Relaxed surfaces of MnFe3O5 (Cmcm)

Miller indices refer to the conventional cell with roughly a = 2.9 Å, b = 9.9 Å, c = 12.6 Å. A slab's termination, or an adsorbate's site, needn't be the most stable one. Unless it was free, the lattice is the bulk crystal's, which may come from another functional.

A (130) slab with OH added as an adsorbate (24 Fe, 1 H, 8 Mn and 41 O atoms, net moment 1 μB), relaxed in r2SCAN+U with the first 20 atoms held:
74
Lattice="6.6768 0 0 0 12.5666 0 0 0 23.0308" pbc="T T F"
O 0.869 3.143 6.004
Mn 2.963 3.156 6.197
O 4.696 1.809 6.487
O 4.69 4.481 6.477
Fe 6.663 1.496 6.635
Fe 6.662 4.788 6.633
O 1.832 0.611 6.906
O 1.832 5.679 6.903
Fe 3.975 0.06 6.977
Fe 3.98 6.232 6.979
O 6.11 6.746 6.996
O 6.11 12.105 6.994
Fe 1.138 7.59 7.472
Fe 1.14 11.26 7.471
O 3.212 7.987 7.589
O 3.206 10.869 7.584
O 0.326 9.426 7.763
Mn 4.872 9.435 7.899
O 2.741 3.144 8.26
Mn 4.823 3.142 8.278
O 6.67 1.801 8.624
O 6.669 4.484 8.621
Fe 1.986 1.406 8.726
Fe 1.984 4.882 8.726
O 3.797 0.606 9.104
O 3.797 5.68 9.104
Fe 5.895 6.307 9.13
Fe 5.894 12.546 9.128
O 1.28 6.909 9.313
O 1.278 11.942 9.313
Fe 3.147 7.697 9.587
Fe 3.142 11.157 9.587
O 5.145 10.776 9.748
O 5.148 8.077 9.751
Mn 0.255 9.424 10.073
O 2.355 9.426 10.141
O 4.731 3.142 10.406
Mn 0.146 3.141 10.464
O 1.921 1.787 10.792
O 1.921 4.497 10.791
Fe 3.925 1.418 10.945
Fe 3.926 4.869 10.944
O 5.791 0.626 11.216
O 5.79 5.658 11.215
Fe 1.175 0.021 11.4
Fe 1.176 6.264 11.4
O 3.274 6.899 11.43
O 3.273 11.958 11.429
Fe 5.079 7.684 11.817
Fe 5.079 11.168 11.811
O 0.388 8.081 11.894
O 0.39 10.77 11.894
Mn 2.236 9.42 12.264
O 4.337 9.428 12.4
Mn 2.208 3.151 12.642
O 0.072 3.138 12.767
O 3.864 1.705 12.942
O 3.86 4.583 12.94
Fe 5.934 1.312 13.059
Fe 5.936 4.969 13.057
O 0.968 0.456 13.529
O 0.971 5.819 13.523
Fe 3.11 6.352 13.561
O 5.248 6.865 13.62
O 5.244 11.978 13.62
Fe 3.105 12.508 13.558
Fe 0.406 7.76 13.883
Fe 0.41 11.086 13.881
O 2.368 8.101 14.007
O 2.385 10.747 14.008
O 6.18 9.427 14.438
Mn 4.154 9.455 14.368
O 4.022 9.459 16.153
H 3.088 9.47 16.396

A (130) slab with OH added as an adsorbate (24 Fe, 1 H, 8 Mn and 41 O atoms, net moment 1 μB), relaxed in r2SCAN+U with the first 20 atoms held:
74
Lattice="6.6768 0 0 0 12.5666 0 0 0 23.0308" pbc="T T F"
O 0.869 3.143 6.004
Mn 2.963 3.156 6.197
O 4.696 1.809 6.487
O 4.69 4.481 6.477
Fe 6.663 1.496 6.635
Fe 6.662 4.788 6.633
O 1.832 0.611 6.906
O 1.832 5.679 6.903
Fe 3.975 0.06 6.977
Fe 3.98 6.232 6.979
O 6.11 6.746 6.996
O 6.11 12.105 6.994
Fe 1.138 7.59 7.472
Fe 1.14 11.26 7.471
O 3.212 7.987 7.589
O 3.206 10.869 7.584
O 0.326 9.426 7.763
Mn 4.872 9.435 7.899
O 2.741 3.144 8.26
Mn 4.823 3.142 8.278
O 6.675 1.801 8.627
O 6.663 4.483 8.619
Fe 1.992 1.405 8.725
Fe 1.977 4.881 8.724
O 3.807 0.608 9.1
O 3.787 5.68 9.105
Fe 5.886 6.306 9.136
Fe 5.901 12.547 9.124
O 1.273 6.918 9.312
O 1.286 11.946 9.311
Fe 3.147 7.697 9.586
Fe 3.14 11.152 9.593
O 5.154 10.774 9.743
O 5.139 8.075 9.754
Mn 0.269 9.389 10.088
O 2.366 9.425 10.162
O 4.73 3.139 10.403
Mn 0.144 3.134 10.46
O 1.93 1.787 10.8
O 1.909 4.495 10.78
Fe 3.929 1.423 10.943
Fe 3.916 4.87 10.941
O 5.804 0.609 11.222
O 5.768 5.639 11.211
Fe 1.196 0.012 11.393
Fe 1.153 6.254 11.4
O 3.256 6.912 11.436
O 3.295 11.975 11.424
Fe 5.056 7.688 11.843
Fe 5.107 11.169 11.773
O 0.352 8.061 11.887
O 0.428 10.761 11.901
Mn 2.272 9.329 12.307
O 4.368 9.454 12.42
Mn 2.187 3.196 12.641
O 0.064 3.108 12.755
O 3.901 1.713 12.948
O 3.823 4.578 12.934
Fe 5.938 1.299 13.062
Fe 5.907 4.943 13.05
O 0.979 0.433 13.546
O 0.941 5.744 13.497
Fe 3.107 12.563 13.54
Fe 3.083 6.367 13.575
O 5.227 6.83 13.623
O 5.25 11.926 13.626
Fe 0.354 7.722 13.89
Fe 0.468 11.08 13.87
O 2.227 8.038 13.993
O 2.506 10.754 14.017
Mn 4.292 9.836 14.38
O 6.226 9.469 14.451
O 4.158 9.974 16.165
H 3.235 10.135 16.389

A (130) slab with OH added as an adsorbate (24 Fe, 1 H, 8 Mn and 41 O atoms, net moment 1 μB), relaxed in r2SCAN+U with the first 20 atoms held:
74
Lattice="6.6768 0 0 0 12.5666 0 0 0 23.0308" pbc="T T F"
O 0.869 3.143 6.004
Mn 2.963 3.156 6.197
O 4.696 1.809 6.487
O 4.69 4.481 6.477
Fe 6.663 1.496 6.635
Fe 6.662 4.788 6.633
O 1.832 0.611 6.906
O 1.832 5.679 6.903
Fe 3.975 0.06 6.977
Fe 3.98 6.232 6.979
O 6.11 6.746 6.996
O 6.11 12.105 6.994
Fe 1.138 7.59 7.472
Fe 1.14 11.26 7.471
O 3.212 7.987 7.589
O 3.206 10.869 7.584
O 0.326 9.426 7.763
Mn 4.872 9.435 7.899
O 2.741 3.144 8.26
Mn 4.823 3.142 8.278
O 6.665 1.801 8.607
O 6.671 4.484 8.619
Fe 1.984 1.414 8.724
Fe 1.984 4.884 8.728
O 3.796 0.594 9.114
O 3.796 5.678 9.101
Fe 5.895 6.302 9.135
Fe 5.893 12.533 9.085
O 1.281 6.932 9.316
O 1.279 11.958 9.346
Fe 3.166 7.696 9.591
Fe 3.151 11.141 9.581
O 5.158 8.077 9.743
O 5.111 10.78 9.738
Mn 0.31 9.332 10.076
O 2.402 9.428 10.173
O 4.734 3.137 10.4
Mn 0.142 3.154 10.482
O 1.888 1.746 10.761
O 1.925 4.492 10.777
Fe 3.957 1.435 10.943
Fe 3.928 4.877 10.954
O 5.843 0.573 11.142
O 5.794 5.628 11.2
Fe 1.104 0.027 11.383
Fe 1.177 6.259 11.404
O 3.286 6.903 11.43
O 3.225 11.985 11.464
Fe 5.077 7.691 11.847
O 0.454 10.767 11.786
Fe 5.207 11.135 11.751
O 0.371 8.06 11.882
Mn 2.29 9.403 12.356
O 4.414 9.462 12.416
Mn 2.186 3.213 12.671
O 0.091 3.147 12.757
O 3.757 1.737 12.898
O 3.853 4.59 12.937
Fe 5.954 1.356 13.141
Fe 5.932 4.954 13.053
O 1.224 0.33 13.334
Fe 3.185 12.499 13.409
O 0.977 5.753 13.5
Fe 3.114 6.385 13.572
O 5.251 6.823 13.615
O 5.165 12.032 13.554
Fe 0.388 7.719 13.89
O 2.261 8.06 13.976
O 2.693 10.761 14.046
Fe 0.555 11.008 13.974
Mn 4.388 9.809 14.406
O 6.256 9.397 14.481
O 4.248 9.947 16.197
H 3.331 10.139 16.425

A (130) slab (24 Fe, 8 Mn and 40 O atoms), relaxed in r2SCAN+U with the first 20 atoms held:
72
Lattice="6.6768 0 0 0 12.5666 0 0 0 23.0308" pbc="T T F"
O 0.869 3.143 6.004
Mn 2.963 3.156 6.197
O 4.696 1.809 6.487
O 4.69 4.481 6.477
Fe 6.663 1.496 6.635
Fe 6.662 4.788 6.633
O 1.832 0.611 6.906
O 1.832 5.679 6.903
Fe 3.975 0.06 6.977
Fe 3.98 6.232 6.979
O 6.11 6.746 6.996
O 6.11 12.105 6.994
Fe 1.138 7.59 7.472
Fe 1.14 11.26 7.471
O 3.212 7.987 7.589
O 3.206 10.869 7.584
O 0.326 9.426 7.763
Mn 4.872 9.435 7.899
O 2.741 3.144 8.26
Mn 4.823 3.142 8.278
O 6.668 1.801 8.612
O 6.676 4.482 8.624
Fe 1.986 1.409 8.726
Fe 1.995 4.887 8.727
O 3.799 0.605 9.107
O 3.813 5.675 9.103
Fe 5.909 6.307 9.125
Fe 5.903 12.526 9.091
O 1.294 6.9 9.312
O 1.269 11.953 9.359
Fe 3.161 7.694 9.583
Fe 3.156 11.144 9.572
O 5.167 8.074 9.731
O 5.135 10.775 9.726
Mn 0.26 9.429 10.071
O 2.355 9.422 10.113
O 4.744 3.137 10.41
Mn 0.15 3.17 10.473
O 1.89 1.764 10.776
O 1.944 4.499 10.791
Fe 3.966 1.41 10.954
Fe 3.942 4.871 10.954
O 5.828 0.544 11.159
O 5.81 5.675 11.213
Fe 1.142 0.048 11.429
Fe 1.199 6.27 11.404
O 3.294 6.9 11.43
O 3.201 11.961 11.426
Fe 5.11 7.695 11.8
Fe 5.088 11.205 11.81
O 0.431 8.094 11.902
O 0.432 10.764 11.864
Mn 2.291 9.413 12.243
O 4.367 9.445 12.259
Mn 2.208 3.128 12.642
O 0.113 3.215 12.758
O 3.785 1.712 12.892
O 3.902 4.595 12.948
Fe 5.941 1.405 13.129
Fe 5.959 5.001 13.061
O 1.103 0.395 13.352
O 0.988 5.848 13.544
Fe 3.188 12.472 13.545
Fe 3.123 6.338 13.556
O 5.263 6.92 13.627
O 5.303 11.959 13.634
Fe 0.447 7.786 13.893
Fe 0.45 11.054 13.868
O 2.42 8.091 14.047
O 2.421 10.74 14.054
Mn 4.148 9.393 14.327
O 6.244 9.427 14.519

A (130) slab with O added as an adsorbate (24 Fe, 8 Mn and 41 O atoms), relaxed in r2SCAN+U with the first 20 atoms held:
73
Lattice="6.6768 0 0 0 12.5666 0 0 0 23.0308" pbc="T T F"
O 0.869 3.143 6.004
Mn 2.963 3.156 6.197
O 4.696 1.809 6.487
O 4.69 4.481 6.477
Fe 6.663 1.496 6.635
Fe 6.662 4.788 6.633
O 1.832 0.611 6.906
O 1.832 5.679 6.903
Fe 3.975 0.06 6.977
Fe 3.98 6.232 6.979
O 6.11 6.746 6.996
O 6.11 12.105 6.994
Fe 1.138 7.59 7.472
Fe 1.14 11.26 7.471
O 3.212 7.987 7.589
O 3.206 10.869 7.584
O 0.326 9.426 7.763
Mn 4.872 9.435 7.899
O 2.741 3.144 8.26
Mn 4.823 3.142 8.278
O 6.669 1.802 8.627
O 6.667 4.483 8.624
Fe 2.001 1.395 8.725
Fe 2 4.894 8.725
O 3.812 0.602 9.099
O 3.813 5.683 9.098
Fe 5.9 6.304 9.145
Fe 5.899 12.549 9.144
O 1.282 6.906 9.31
O 1.279 11.944 9.31
Fe 3.139 7.708 9.592
Fe 3.135 11.147 9.592
O 5.15 8.073 9.745
O 5.146 10.78 9.742
Mn 0.236 9.426 10.078
O 2.326 9.426 10.128
Mn 0.175 3.142 10.385
O 4.746 3.143 10.435
O 1.93 1.779 10.769
O 1.93 4.506 10.768
Fe 3.94 1.394 10.934
Fe 3.94 4.893 10.934
O 5.767 0.613 11.287
O 5.769 5.671 11.287
Fe 1.159 0.031 11.416
Fe 1.16 6.255 11.417
O 3.26 6.909 11.43
O 3.258 11.943 11.43
Fe 5.075 7.687 11.815
Fe 5.074 11.166 11.816
O 0.386 8.088 11.927
O 0.383 10.764 11.925
Mn 2.235 9.426 12.26
O 4.318 9.426 12.284
O 0.338 3.141 12.594
Mn 2.385 3.144 12.663
O 3.813 1.661 12.956
O 3.813 4.624 12.956
Fe 5.841 1.229 13.206
Fe 5.842 5.057 13.206
O 0.909 0.433 13.576
O 0.911 5.851 13.577
Fe 3.028 6.362 13.565
Fe 3.025 12.492 13.564
O 5.187 6.924 13.673
O 5.186 11.926 13.675
O 6.18 3.141 13.839
Fe 0.395 7.8 13.92
Fe 0.392 11.047 13.917
O 2.352 8.11 14.071
O 2.352 10.742 14.069
Mn 4.092 9.427 14.349
O 6.177 9.424 14.559

A (130) slab with O added as an adsorbate (24 Fe, 8 Mn and 41 O atoms, net moment 2 μB), relaxed in r2SCAN+U with the first 20 atoms held:
73
Lattice="6.6768 0 0 0 12.5666 0 0 0 23.0308" pbc="T T F"
O 0.869 3.143 6.004
Mn 2.963 3.156 6.197
O 4.696 1.809 6.487
O 4.69 4.481 6.477
Fe 6.663 1.496 6.635
Fe 6.662 4.788 6.633
O 1.832 0.611 6.906
O 1.832 5.679 6.903
Fe 3.975 0.06 6.977
Fe 3.98 6.232 6.979
O 6.11 6.746 6.996
O 6.11 12.105 6.994
Fe 1.138 7.59 7.472
Fe 1.14 11.26 7.471
O 3.212 7.987 7.589
O 3.206 10.869 7.584
O 0.326 9.426 7.763
Mn 4.872 9.435 7.899
O 2.741 3.144 8.26
Mn 4.823 3.142 8.278
O 6.67 1.801 8.624
O 6.669 4.484 8.621
Fe 1.985 1.406 8.726
Fe 1.985 4.883 8.726
O 3.798 0.607 9.102
O 3.799 5.679 9.102
Fe 5.895 6.307 9.132
Fe 5.894 12.546 9.131
O 1.281 6.909 9.313
O 1.278 11.941 9.313
Fe 3.149 7.696 9.587
Fe 3.144 11.158 9.587
O 5.146 10.775 9.749
O 5.15 8.077 9.754
Mn 0.254 9.426 10.072
O 2.354 9.426 10.139
O 4.733 3.142 10.405
Mn 0.148 3.143 10.464
O 1.921 1.787 10.792
O 1.922 4.498 10.791
Fe 3.927 1.417 10.946
Fe 3.928 4.868 10.945
O 5.79 0.627 11.218
O 5.792 5.656 11.218
Fe 1.174 0.022 11.4
Fe 1.175 6.264 11.399
O 3.277 6.893 11.428
O 3.275 11.957 11.427
Fe 5.075 7.692 11.823
Fe 5.073 11.161 11.822
O 0.389 8.081 11.897
O 0.385 10.771 11.895
Mn 2.241 9.428 12.258
O 4.332 9.426 12.408
Mn 2.208 3.141 12.644
O 0.076 3.142 12.77
O 3.862 1.706 12.941
O 3.863 4.579 12.941
Fe 5.936 1.313 13.059
Fe 5.937 4.971 13.059
O 0.973 0.46 13.525
O 0.974 5.825 13.525
Fe 3.11 6.342 13.559
O 5.252 6.868 13.627
O 5.249 11.984 13.627
Fe 3.108 12.51 13.562
Fe 0.413 7.759 13.88
Fe 0.41 11.091 13.88
O 2.384 8.1 13.989
O 2.38 10.751 13.986
Mn 4.143 9.425 14.41
O 6.158 9.426 14.432
O 3.922 9.427 16.041

A (130) slab with O added as an adsorbate (24 Fe, 8 Mn and 41 O atoms, net moment 2 μB), relaxed in r2SCAN+U with the first 20 atoms held:
73
Lattice="6.6768 0 0 0 12.5666 0 0 0 23.0308" pbc="T T F"
O 0.869 3.143 6.004
Mn 2.963 3.156 6.197
O 4.696 1.809 6.487
O 4.69 4.481 6.477
Fe 6.663 1.496 6.635
Fe 6.662 4.788 6.633
O 1.832 0.611 6.906
O 1.832 5.679 6.903
Fe 3.975 0.06 6.977
Fe 3.98 6.232 6.979
O 6.11 6.746 6.996
O 6.11 12.105 6.994
Fe 1.138 7.59 7.472
Fe 1.14 11.26 7.471
O 3.212 7.987 7.589
O 3.206 10.869 7.584
O 0.326 9.426 7.763
Mn 4.872 9.435 7.899
O 2.741 3.144 8.26
Mn 4.823 3.142 8.278
O 6.665 1.802 8.621
O 6.673 4.486 8.625
Fe 1.978 1.407 8.723
Fe 1.992 4.884 8.725
O 3.786 0.605 9.105
O 3.807 5.676 9.097
Fe 5.899 6.308 9.126
Fe 5.886 12.546 9.136
O 1.286 6.907 9.311
O 1.271 11.932 9.312
Fe 3.143 7.704 9.593
Fe 3.143 11.157 9.587
O 5.154 8.081 9.748
O 5.136 10.777 9.754
Mn 0.268 9.461 10.09
O 2.365 9.43 10.164
O 4.729 3.148 10.402
Mn 0.142 3.153 10.458
O 1.91 1.791 10.78
O 1.928 4.5 10.798
Fe 3.917 1.416 10.939
Fe 3.927 4.865 10.943
O 5.768 0.65 11.212
O 5.802 5.68 11.228
Fe 1.152 0.033 11.396
Fe 1.193 6.277 11.39
O 3.296 6.873 11.418
O 3.255 11.939 11.439
Fe 5.1 7.69 11.779
Fe 5.052 11.158 11.847
O 0.42 8.092 11.9
O 0.35 10.794 11.888
Mn 2.283 9.531 12.309
O 4.366 9.402 12.434
Mn 2.182 3.081 12.64
O 0.061 3.178 12.755
O 3.823 1.708 12.934
O 3.905 4.574 12.949
Fe 5.902 1.346 13.05
Fe 5.932 4.987 13.064
O 0.941 0.549 13.494
O 0.973 5.853 13.543
Fe 3.106 6.286 13.538
O 5.246 6.937 13.641
O 5.229 12.026 13.628
Fe 3.083 12.488 13.578
Fe 0.483 7.771 13.862
Fe 0.357 11.144 13.886
O 2.506 8.098 13.969
O 2.221 10.822 13.995
Mn 4.315 9.004 14.428
O 6.222 9.383 14.445
O 4.066 8.855 16.051

A (130) slab with O2H added as an adsorbate (24 Fe, 1 H, 8 Mn and 42 O atoms, net moment 1 μB), relaxed in r2SCAN+U with the first 20 atoms held:
75
Lattice="6.6768 0 0 0 12.5666 0 0 0 23.0308" pbc="T T F"
O 0.869 3.143 6.004
Mn 2.963 3.156 6.197
O 4.696 1.809 6.487
O 4.69 4.481 6.477
Fe 6.663 1.496 6.635
Fe 6.662 4.788 6.633
O 1.832 0.611 6.906
O 1.832 5.679 6.903
Fe 3.975 0.06 6.977
Fe 3.98 6.232 6.979
O 6.11 6.746 6.996
O 6.11 12.105 6.994
Fe 1.138 7.59 7.472
Fe 1.14 11.26 7.471
O 3.212 7.987 7.589
O 3.206 10.869 7.584
O 0.326 9.426 7.763
Mn 4.872 9.435 7.899
O 2.741 3.144 8.26
Mn 4.823 3.142 8.278
O 6.675 1.8 8.628
O 6.662 4.482 8.618
Fe 1.994 1.403 8.726
Fe 1.976 4.88 8.724
O 3.807 0.61 9.096
O 3.785 5.683 9.11
Fe 5.887 6.302 9.135
Fe 5.899 12.544 9.123
O 1.273 6.915 9.313
O 1.285 11.944 9.31
Fe 3.144 7.695 9.589
Fe 3.139 11.148 9.593
O 5.153 10.77 9.734
O 5.143 8.07 9.759
Mn 0.267 9.396 10.088
O 2.36 9.42 10.16
O 4.729 3.138 10.403
Mn 0.143 3.125 10.46
O 1.929 1.783 10.801
O 1.908 4.491 10.779
Fe 3.929 1.417 10.943
Fe 3.911 4.864 10.943
O 5.802 0.604 11.225
O 5.764 5.642 11.213
Fe 1.194 0.004 11.392
Fe 1.153 6.247 11.401
O 3.299 11.975 11.414
O 3.249 6.917 11.451
Fe 5.063 7.679 11.832
Fe 5.104 11.168 11.773
O 0.37 8.058 11.906
O 0.417 10.757 11.895
Mn 2.27 9.314 12.308
O 4.368 9.441 12.385
Mn 2.185 3.181 12.645
O 0.06 3.103 12.752
O 3.899 1.706 12.948
O 3.821 4.572 12.935
Fe 5.933 1.289 13.068
Fe 5.904 4.933 13.051
O 0.973 0.431 13.543
O 0.938 5.737 13.496
Fe 3.104 12.551 13.539
Fe 3.078 6.35 13.59
O 5.221 6.826 13.623
O 5.244 11.911 13.634
Fe 0.334 7.71 13.9
Fe 0.481 11.072 13.87
O 2.498 10.74 13.957
O 2.219 8.021 14.081
Mn 4.288 9.787 14.36
O 6.236 9.463 14.461
H 2.37 8.8 15.894
O 4.098 9.495 16.143
O 2.726 9.473 16.513

A (130) slab with O2H added as an adsorbate (24 Fe, 1 H, 8 Mn and 42 O atoms, net moment 1 μB), relaxed in r2SCAN+U with the first 20 atoms held:
75
Lattice="6.6768 0 0 0 12.5666 0 0 0 23.0308" pbc="T T F"
O 0.869 3.143 6.004
Mn 2.963 3.156 6.197
O 4.696 1.809 6.487
O 4.69 4.481 6.477
Fe 6.663 1.496 6.635
Fe 6.662 4.788 6.633
O 1.832 0.611 6.906
O 1.832 5.679 6.903
Fe 3.975 0.06 6.977
Fe 3.98 6.232 6.979
O 6.11 6.746 6.996
O 6.11 12.105 6.994
Fe 1.138 7.59 7.472
Fe 1.14 11.26 7.471
O 3.212 7.987 7.589
O 3.206 10.869 7.584
O 0.326 9.426 7.763
Mn 4.872 9.435 7.899
O 2.741 3.144 8.26
Mn 4.823 3.142 8.278
O 6.659 1.807 8.614
O 6.673 4.486 8.622
Fe 1.973 1.417 8.731
Fe 1.984 4.881 8.731
O 3.769 0.584 9.128
O 3.799 5.686 9.106
Fe 5.899 6.305 9.131
Fe 5.88 12.555 9.124
O 1.282 6.925 9.315
O 1.258 11.917 9.312
Fe 3.161 7.696 9.584
Fe 3.132 11.17 9.586
O 5.159 8.082 9.741
O 5.121 10.773 9.755
Mn 0.28 9.379 10.052
O 2.371 9.434 10.145
O 4.739 3.151 10.41
Mn 0.146 3.133 10.489
O 1.886 1.786 10.754
O 1.936 4.508 10.79
Fe 3.946 1.44 10.959
Fe 3.937 4.882 10.956
O 5.74 0.575 11.203
O 5.797 5.671 11.213
Fe 1.148 0.031 11.37
Fe 1.186 6.268 11.4
O 3.284 6.921 11.434
O 3.244 11.951 11.503
Fe 5.09 7.7 11.831
Fe 5.159 11.186 11.757
O 0.4 8.09 11.883
O 0.42 10.763 11.932
Mn 2.285 9.384 12.262
O 4.387 9.453 12.398
Mn 2.18 3.199 12.66
O 0.092 3.186 12.775
O 3.7 1.719 12.932
O 3.883 4.608 12.946
Fe 5.949 4.986 13.061
Fe 5.947 1.384 13.188
Fe 3.111 12.5 13.431
O 0.991 5.819 13.516
O 1.142 0.333 13.566
Fe 3.135 6.377 13.576
O 5.276 6.889 13.627
O 5.168 12.001 13.64
Fe 0.43 7.765 13.873
Fe 0.429 11.091 13.893
O 2.345 8.101 13.987
O 2.531 10.746 13.992
Mn 4.163 9.607 14.377
O 6.261 9.471 14.505
O 3.975 9.819 16.17
H 5.56 8.864 16.472
O 4.623 8.604 16.551

A (130) slab with O2H added as an adsorbate (24 Fe, 1 H, 8 Mn and 42 O atoms, net moment 1 μB), relaxed in r2SCAN+U with the first 20 atoms held:
75
Lattice="6.6768 0 0 0 12.5666 0 0 0 23.0308" pbc="T T F"
O 0.869 3.143 6.004
Mn 2.963 3.156 6.197
O 4.696 1.809 6.487
O 4.69 4.481 6.477
Fe 6.663 1.496 6.635
Fe 6.662 4.788 6.633
O 1.832 0.611 6.906
O 1.832 5.679 6.903
Fe 3.975 0.06 6.977
Fe 3.98 6.232 6.979
O 6.11 6.746 6.996
O 6.11 12.105 6.994
Fe 1.138 7.59 7.472
Fe 1.14 11.26 7.471
O 3.212 7.987 7.589
O 3.206 10.869 7.584
O 0.326 9.426 7.763
Mn 4.872 9.435 7.899
O 2.741 3.144 8.26
Mn 4.823 3.142 8.278
O 6.671 1.801 8.625
O 6.667 4.484 8.62
Fe 1.986 1.406 8.727
Fe 1.983 4.882 8.726
O 3.8 0.607 9.103
O 3.796 5.68 9.103
Fe 5.893 6.307 9.133
Fe 5.896 12.546 9.131
O 1.279 6.91 9.313
O 1.279 11.942 9.313
Fe 3.148 7.696 9.585
Fe 3.143 11.159 9.588
O 5.145 8.077 9.752
O 5.147 10.775 9.751
Mn 0.25 9.416 10.068
O 2.352 9.427 10.135
O 4.732 3.142 10.404
Mn 0.146 3.14 10.464
O 1.924 1.785 10.796
O 1.92 4.497 10.788
Fe 3.927 1.42 10.944
Fe 3.928 4.872 10.944
O 5.794 0.62 11.222
O 5.789 5.652 11.212
Fe 1.178 0.016 11.403
Fe 1.171 6.261 11.401
O 3.269 6.902 11.43
O 3.278 11.963 11.429
Fe 5.069 7.69 11.833
Fe 5.08 11.161 11.814
O 0.377 8.08 11.891
O 0.395 10.763 11.908
Mn 2.228 9.397 12.249
O 4.328 9.431 12.406
Mn 2.206 3.175 12.641
O 0.076 3.132 12.765
O 3.879 1.715 12.943
O 3.852 4.586 12.938
Fe 5.941 1.308 13.062
Fe 5.938 4.968 13.056
O 0.972 0.442 13.541
O 0.975 5.805 13.513
Fe 3.113 6.363 13.568
O 5.255 6.853 13.62
O 5.243 11.963 13.628
Fe 3.103 12.547 13.553
Fe 0.402 7.76 13.882
Fe 0.41 11.079 13.893
O 2.334 8.096 13.992
O 2.429 10.761 13.998
Mn 4.049 9.578 14.381
O 6.216 9.439 14.498
O 3.904 9.802 16.175
H 5.514 8.869 16.394
O 4.587 8.606 16.548

A (130) slab with O2H added as an adsorbate (24 Fe, 1 H, 8 Mn and 42 O atoms, net moment 1 μB), relaxed in r2SCAN+U with the first 20 atoms held:
75
Lattice="6.6768 0 0 0 12.5666 0 0 0 23.0308" pbc="T T F"
O 0.869 3.143 6.004
Mn 2.963 3.156 6.197
O 4.696 1.809 6.487
O 4.69 4.481 6.477
Fe 6.663 1.496 6.635
Fe 6.662 4.788 6.633
O 1.832 0.611 6.906
O 1.832 5.679 6.903
Fe 3.975 0.06 6.977
Fe 3.98 6.232 6.979
O 6.11 6.746 6.996
O 6.11 12.105 6.994
Fe 1.138 7.59 7.472
Fe 1.14 11.26 7.471
O 3.212 7.987 7.589
O 3.206 10.869 7.584
O 0.326 9.426 7.763
Mn 4.872 9.435 7.899
O 2.741 3.144 8.26
Mn 4.823 3.142 8.278
O 6.659 1.807 8.615
O 6.672 4.487 8.622
Fe 1.974 1.417 8.73
Fe 1.984 4.881 8.73
O 3.771 0.585 9.128
O 3.797 5.686 9.106
Fe 5.898 6.303 9.133
Fe 5.88 12.555 9.123
O 1.281 6.928 9.315
O 1.26 11.918 9.311
Fe 3.16 7.696 9.584
Fe 3.131 11.169 9.586
O 5.158 8.08 9.743
O 5.121 10.772 9.752
Mn 0.282 9.375 10.057
O 2.373 9.433 10.149
O 4.738 3.151 10.411
Mn 0.146 3.132 10.491
O 1.888 1.786 10.755
O 1.934 4.508 10.789
Fe 3.945 1.441 10.959
Fe 3.933 4.881 10.956
O 5.741 0.574 11.205
O 5.794 5.668 11.214
Fe 1.149 0.03 11.365
Fe 1.184 6.266 11.401
O 3.281 6.923 11.435
O 3.249 11.953 11.501
Fe 5.089 7.697 11.831
Fe 5.161 11.188 11.75
O 0.397 8.085 11.884
O 0.424 10.762 11.927
Mn 2.292 9.365 12.27
O 4.394 9.455 12.397
Mn 2.181 3.201 12.664
O 0.091 3.181 12.774
O 3.701 1.718 12.935
O 3.879 4.607 12.947
Fe 5.945 4.978 13.06
Fe 5.942 1.381 13.191
Fe 3.106 12.502 13.426
O 0.986 5.808 13.514
O 1.141 0.33 13.565
Fe 3.135 6.381 13.579
O 5.272 6.884 13.628
O 5.164 11.982 13.642
Fe 0.424 7.753 13.876
Fe 0.444 11.087 13.885
O 2.329 8.092 13.987
O 2.54 10.745 13.992
Mn 4.21 9.662 14.373
O 6.263 9.472 14.496
O 4.023 9.878 16.168
H 5.576 8.898 16.549
O 4.634 8.662 16.605

A (130) slab (24 Fe, 8 Mn and 40 O atoms), relaxed in r2SCAN+U with the first 20 atoms held:
72
Lattice="6.6768 0 0 0 12.5666 0 0 0 23.0308" pbc="T T F"
O 0.869 3.143 6.004
Mn 2.963 3.156 6.197
O 4.696 1.809 6.487
O 4.69 4.481 6.477
Fe 6.663 1.496 6.635
Fe 6.662 4.788 6.633
O 1.832 0.611 6.906
O 1.832 5.679 6.903
Fe 3.975 0.06 6.977
Fe 3.98 6.232 6.979
O 6.11 6.746 6.996
O 6.11 12.105 6.994
Fe 1.138 7.59 7.472
Fe 1.14 11.26 7.471
O 3.212 7.987 7.589
O 3.206 10.869 7.584
O 0.326 9.426 7.763
Mn 4.872 9.435 7.899
O 2.741 3.144 8.26
Mn 4.823 3.142 8.278
O 6.67 1.803 8.624
O 6.669 4.482 8.623
Fe 1.985 1.405 8.727
Fe 1.985 4.883 8.727
O 3.797 0.609 9.104
O 3.799 5.675 9.103
Fe 5.898 6.303 9.129
Fe 5.895 12.549 9.128
O 1.282 6.904 9.313
O 1.279 11.944 9.313
Fe 3.148 7.7 9.588
Fe 3.143 11.154 9.588
O 5.154 8.071 9.738
O 5.149 10.781 9.734
Mn 0.25 9.428 10.07
O 2.341 9.426 10.124
O 4.73 3.142 10.408
Mn 0.143 3.141 10.467
O 1.918 1.788 10.796
O 1.92 4.498 10.797
Fe 3.924 1.416 10.947
Fe 3.926 4.87 10.946
O 5.788 0.623 11.221
O 5.789 5.663 11.22
Fe 1.172 0.021 11.406
Fe 1.176 6.267 11.406
O 3.275 6.892 11.429
O 3.27 11.958 11.43
Fe 5.087 7.686 11.808
Fe 5.084 11.165 11.808
O 0.404 8.088 11.911
O 0.398 10.767 11.91
Mn 2.248 9.429 12.256
O 4.33 9.425 12.273
Mn 2.201 3.142 12.637
O 0.068 3.142 12.769
O 3.858 1.702 12.947
O 3.862 4.583 12.947
Fe 5.93 1.305 13.065
Fe 5.933 4.976 13.061
O 0.96 0.46 13.54
O 0.961 5.822 13.538
Fe 3.096 6.34 13.556
O 5.241 6.892 13.631
O 5.235 11.962 13.63
Fe 3.095 12.508 13.558
Fe 0.411 7.781 13.9
Fe 0.408 11.071 13.901
O 2.376 10.758 14.049
O 2.381 8.088 14.056
Mn 4.108 9.416 14.336
O 6.202 9.424 14.53
